Relaxed crystal structures

Cs3InSb2 (Ibam), relaxed in r2SCAN+rVV10:
{"group": "Ibam", "cell": {"a": 8.884, "b": 16.311, "c": 7.642}, "sites": [["Cs", "4a", 0, 0, 0.25], ["Cs", "8j", 0.221, 0.3292, 0], ["In", "4b", 0.5, 0, 0.25], ["Sb", "8j", 0.1782, 0.5954, 0]]}

K2NaInSb2 (Ibam), relaxed in r2SCAN+rVV10:
{"group": "Ibam", "cell": {"a": 7.05, "b": 16.072, "c": 7.146}, "sites": [["Na", "4a", 0, 0, 0.25], ["K", "8j", 0.2607, 0.3288, 0], ["In", "4b", 0.5, 0, 0.25], ["Sb", "8j", 0.2223, 0.6054, 0]]}

CsInSb (C2/m), relaxed in r2SCAN+rVV10:
{"group": "C2/m", "cell": {"a": 12.16, "b": 4.733, "c": 8.622, "beta": 99.41}, "sites": [["Cs", "4i", 0.618, 0, 0.3267], ["In", "4i", 0.1154, 0, 0.9607], ["Sb", "4i", 0.3186, 0, 0.2022]]}

RbInSb (C2/m), relaxed in r2SCAN+rVV10:
{"group": "C2/m", "cell": {"a": 12.137, "b": 4.607, "c": 8.819, "beta": 121.45}, "sites": [["Rb", "4i", 0.0617, 0, 0.35], ["In", "4i", 0.3625, 0, 0.9555], ["Sb", "4i", 0.2975, 0, 0.2367]]}

Ba3InSb3 (Cmce), relaxed in r2SCAN+rVV10:
{"group": "Cmce", "cell": {"a": 21.562, "b": 7.303, "c": 14.295}, "sites": [["Ba", "8f", 0, 0.1905, 0.3546], ["Ba", "16g", 0.1753, 0.3028, 0.1292], ["In", "8d", 0.0873, 0, 0], ["Sb", "8f", 0, 0.2144, 0.1076], ["Sb", "16g", 0.3385, 0.2862, 0.124]]}
